Relaxed structures from a DFT study of N on O's site in amorphous In-Ga-Zn oxide (In:Ga:Zn = 3:2:1)

They can include metastable forms and reference structures, such as a clean host or a free molecule. Learned potentials proposed many of the starting structures, and made any amorphous part.

A periodic cell (Ga24In36NO101Zn12, charge -1), relaxed in HSE06:
174
Lattice="13.0751 0 0 0 13.0751 0 0 0 13.0751" pbc="T T T"
O 9.836 2.895 0.118
O 6.497 3.115 0.176
In 7.801 7.461 0.285
O 11.643 0.415 0.389
Zn 12.521 7.41 0.733
O 1.091 1.215 0.843
In 12.239 2.377 0.764
O 5.99 8.615 0.846
In 9.261 4.779 0.865
O 4.123 6.125 0.862
O 0.944 11.612 0.895
Zn 2.208 2.956 0.952
In 6.98 12.031 1.032
In 8.037 1.983 1.081
O 7.31 5.64 1.069
O 0.43 3.919 1.212
O 10.668 11.174 1.196
O 3.181 9.137 1.27
In 5.58 4.544 1.357
O 6.359 0.778 1.6
Ga 4.491 7.789 1.569
In 12.531 10.273 1.551
O 3.448 12.917 1.566
Ga 9.577 9.619 1.685
O 11.148 8.425 1.781
O 3.887 3.17 2.088
Zn 4.627 1.262 2.217
O 7.983 10.762 2.234
Ga 1.634 12.954 2.16
O 0.59 6.886 2.251
O 8.509 8.063 2.3
O 8.996 0.705 2.405
O 10.897 5.182 2.382
In 10.885 12.984 2.407
O 8.588 3.539 2.47
Ga 3.377 10.382 2.694
O 11.786 2.05 2.837
In 13.042 5.007 2.858
O 5.186 10.674 2.95
In 6.78 9.107 2.979
O 12.829 12.632 3.13
In 10.15 7.022 3.237
Zn 10.381 3.486 3.314
O 5.325 7.607 3.254
O 1.662 1.271 3.54
O 5.571 4.735 3.486
O 13.047 9.76 3.547
O 2.288 11.642 3.467
O 1.786 4.416 3.722
O 9.99 9.897 3.695
Ga 3.625 4.176 3.845
In 1.149 7.967 3.824
O 2.915 9.045 3.944
Zn 7.622 4.401 3.975
Ga 12.944 1.295 4.145
Zn 8.659 11.271 4.089
O 4.712 0.62 4.263
O 8.828 5.895 4.361
O 10.124 12.643 4.448
In 8.746 1.191 4.526
Ga 5.357 6.319 4.599
Ga 11.452 9.411 4.589
In 5.57 11.764 4.655
Ga 2.992 1.161 4.75
O 7.333 2.646 4.833
O 11.563 7.606 4.756
In 0.661 11.455 4.773
O 7.225 9.898 4.881
O 10.348 2.559 4.992
O 12.27 4.902 5.003
O 7.401 12.597 5.02
O 3.712 5.709 5.073
O 3.67 2.848 5.186
Zn 1.223 4.161 5.495
O 0.148 2.503 5.621
O 12.764 0.034 5.703
In 5.577 2.082 5.743
O 1.297 7.359 5.728
Ga 3.101 9.518 5.695
Ga 11.561 3.438 5.995
O 6.521 6.159 5.977
O 11.975 10.487 5.995
O 4.319 10.934 6.084
O 2.397 0.332 6.25
O 1.591 10.342 6.292
In 10.9 12.326 6.314
In 8.613 6.305 6.387
In 12.548 6.524 6.417
Ga 8.108 9.706 6.494
O 4.024 8.255 6.604
O 9.044 4.269 6.776
O 9.127 8.284 6.806
O 8.818 1.032 6.894
Zn 0.759 1.107 6.986
In 2.902 6.446 6.968
O 9.235 11.167 6.997
O 5.588 0.265 7.159
Ga 8.131 2.76 7.247
O 1.155 5.091 7.173
In 7.505 12.475 7.249
N 6.289 3.02 7.495
Zn 6.143 5.026 7.607
O 10.683 6.29 7.551
O 6.827 10.454 7.612
In 3.64 12.44 7.561
In 0.139 9.956 7.737
O 11.683 3.642 7.801
In 5.043 9.538 7.861
O 12.83 7.908 8.045
O 4.33 5.395 8.155
O 11.047 12.942 8.324
In 10.594 8.107 8.537
In 9.944 4.593 8.638
O 7.749 5.981 8.591
O 0.557 1.708 8.76
In 0.473 3.855 8.773
O 3.617 10.756 8.82
O 0.879 11.696 8.807
O 2.561 7.365 8.94
O 11.434 10.023 8.889
Ga 9.686 0.997 9.041
In 5.526 1.715 8.97
O 8.995 2.668 8.995
Zn 9.888 11.22 8.971
O 3.648 0.765 9.073
O 5.595 8.018 9.151
O 8.41 12.675 9.311
O 2.381 3.591 9.585
Ga 7.316 7.417 9.624
O 8.836 8.528 9.636
Ga 3.95 4.511 9.698
In 12.656 0.126 9.771
Ga 2.125 10.879 9.921
In 0.734 7.255 9.951
Ga 4.037 7.469 10.015
O 5.079 3.246 10.3
O 0.213 5.277 10.272
O 0.991 9.395 10.33
In 2.483 1.759 10.452
O 10.345 4.734 10.611
O 11.537 7.713 10.57
O 6.195 0.742 10.705
O 10.659 0.998 10.675
O 7.104 10.652 10.861
Ga 7.37 12.481 10.905
O 4.154 5.88 10.958
In 12.03 9.791 11.03
O 9.991 10.748 10.961
O 1.082 0.479 11.193
Ga 8.579 9.534 11.202
Zn 10.618 2.908 11.348
O 7.062 7.941 11.417
O 3.936 8.734 11.37
Ga 10.918 6.22 11.523
O 12.309 11.824 11.497
O 2.607 11.157 11.673
Zn 5.494 2.236 11.909
O 12.52 3.016 11.855
O 1.752 7.152 12.016
In 5.677 9.559 11.996
Ga 0.366 4.598 12.099
O 3.685 1.489 12.162
In 10.34 12.448 12.205
Ga 3.022 5.902 12.434
In 2.088 9.197 12.428
O 2.192 4.278 12.453
O 8.288 12.824 12.537
In 3.739 12.59 12.645
O 12.252 5.873 12.73
O 9.55 6.418 12.736
Ga 0.337 12.892 12.744
O 5.452 11.454 12.85
O 13.042 9.165 12.92
O 8.802 9.31 13.011

A periodic cell (Ga24In36O102Zn12), relaxed in r2SCAN:
174
Lattice="13.0751 0 0 0 13.0751 0 0 0 13.0751" pbc="T T T"
O 9.9 2.884 0.098
O 6.532 3.116 0.1
In 7.805 7.451 0.247
O 11.654 0.418 0.361
In 12.243 2.39 0.727
Zn 12.544 7.401 0.672
O 1.101 1.205 0.797
Zn 2.271 2.894 0.805
In 9.264 4.757 0.848
O 4.14 6.113 0.819
O 5.997 8.624 0.816
O 0.964 11.595 0.87
In 8.065 1.933 0.981
O 0.49 3.921 1.118
O 7.327 5.635 1.092
O 10.679 11.169 1.142
In 6.92 12.035 1.068
O 3.184 9.132 1.233
In 5.597 4.52 1.329
Ga 4.495 7.781 1.53
In 12.548 10.251 1.523
O 3.457 12.93 1.514
Ga 9.586 9.625 1.634
O 6.367 0.81 1.654
O 11.171 8.422 1.721
O 3.898 3.176 2.046
Ga 1.643 12.962 2.13
Zn 4.61 1.278 2.175
O 0.61 6.873 2.189
O 8.002 10.763 2.211
O 9.005 0.665 2.348
O 10.915 5.153 2.328
O 8.531 8.065 2.252
In 10.912 12.968 2.373
O 8.578 3.468 2.467
Ga 3.386 10.406 2.633
O 11.803 2.077 2.819
In 13.063 4.978 2.792
O 5.213 10.697 2.846
In 6.797 9.094 2.935
O 12.859 12.643 3.105
In 10.196 7.027 3.161
O 5.343 7.588 3.213
Zn 10.392 3.502 3.306
O 2.325 11.673 3.45
O 1.671 1.309 3.494
O 5.617 4.689 3.485
O 13.073 9.757 3.528
O 1.785 4.39 3.703
O 10.01 9.889 3.657
Ga 3.627 4.17 3.808
In 1.19 7.956 3.765
Zn 7.633 4.405 3.924
O 2.951 9.066 3.898
Ga 12.956 1.313 4.124
Zn 8.678 11.264 4.058
O 4.707 0.603 4.223
O 8.862 5.879 4.267
In 8.759 1.18 4.432
O 10.135 12.624 4.407
Ga 5.384 6.308 4.56
Ga 11.469 9.414 4.573
In 5.583 11.73 4.595
Ga 2.985 1.163 4.711
O 11.57 7.603 4.725
O 7.212 9.923 4.848
In 0.68 11.462 4.757
O 10.332 2.561 4.979
O 7.413 2.687 5.008
O 12.26 4.9 4.964
O 3.721 5.716 5.004
O 7.387 12.63 4.983
O 3.699 2.847 5.173
Zn 1.208 4.176 5.47
O 0.151 2.515 5.615
O 12.769 0.052 5.685
In 5.574 2.033 5.664
O 1.322 7.399 5.698
Ga 3.115 9.514 5.659
O 6.572 6.176 5.931
Ga 11.557 3.445 5.977
O 11.998 10.496 5.975
O 4.337 10.952 6.065
O 2.373 0.352 6.213
In 8.692 6.352 6.277
O 1.643 10.383 6.295
In 10.903 12.345 6.294
In 12.557 6.535 6.375
O 4.061 8.244 6.544
Ga 8.108 9.729 6.466
O 9.012 4.324 6.712
O 8.831 1.016 6.829
O 9.156 8.322 6.75
In 2.913 6.442 6.913
Zn 0.745 1.124 6.981
Ga 8.165 2.76 7.035
O 9.24 11.18 6.98
O 1.135 5.111 7.14
O 5.589 0.378 7.162
In 7.505 12.486 7.223
O 6.318 3.036 7.443
O 10.67 6.294 7.508
In 3.568 12.417 7.531
Zn 6.205 5.165 7.603
O 6.829 10.48 7.592
In 0.166 9.967 7.724
O 11.626 3.628 7.791
In 5.05 9.535 7.832
O 4.362 5.314 8.029
O 12.836 7.91 8.014
O 11.024 12.969 8.31
In 10.609 8.121 8.503
In 9.854 4.611 8.617
O 7.774 5.954 8.599
In 0.432 3.878 8.748
O 0.562 1.725 8.762
O 3.63 10.748 8.809
O 0.912 11.742 8.758
In 5.503 1.658 8.948
O 8.875 2.679 8.878
O 2.592 7.336 8.895
O 11.442 10.051 8.864
Zn 9.883 11.247 8.948
Ga 9.649 1.041 9.012
O 3.608 0.748 9.058
O 5.612 7.97 9.079
O 8.37 12.713 9.292
O 2.395 3.616 9.487
Ga 3.97 4.513 9.62
Ga 7.329 7.412 9.612
O 8.834 8.538 9.59
In 12.636 0.128 9.75
In 0.751 7.257 9.916
Ga 2.129 10.909 9.902
Ga 4.057 7.474 9.985
O 5.172 3.271 10.174
O 0.204 5.286 10.258
O 0.996 9.411 10.272
In 2.408 1.798 10.398
O 11.536 7.71 10.54
O 10.626 1.033 10.647
O 10.347 4.713 10.582
O 6.13 0.728 10.718
O 7.098 10.667 10.826
O 4.197 5.865 10.896
O 9.966 10.779 10.917
Ga 7.35 12.496 10.91
In 12.019 9.791 11.004
O 1.112 0.424 11.161
Ga 8.572 9.543 11.16
Zn 10.67 2.917 11.313
O 3.945 8.727 11.336
O 7.052 7.95 11.387
Ga 10.925 6.208 11.489
O 12.295 11.829 11.47
O 2.633 11.162 11.648
Zn 5.474 2.295 11.849
O 12.579 2.988 11.785
O 1.768 7.138 11.977
In 5.669 9.592 11.978
O 3.643 1.604 12.142
Ga 0.395 4.59 12.087
In 10.318 12.456 12.194
O 2.244 4.254 12.354
Ga 3.054 5.891 12.377
In 2.098 9.199 12.395
O 8.259 12.886 12.549
In 3.731 12.664 12.566
O 12.249 5.847 12.71
O 9.547 6.401 12.7
Ga 0.34 12.874 12.718
O 5.444 11.506 12.802
O 13.051 9.153 12.87
O 8.811 9.313 12.966
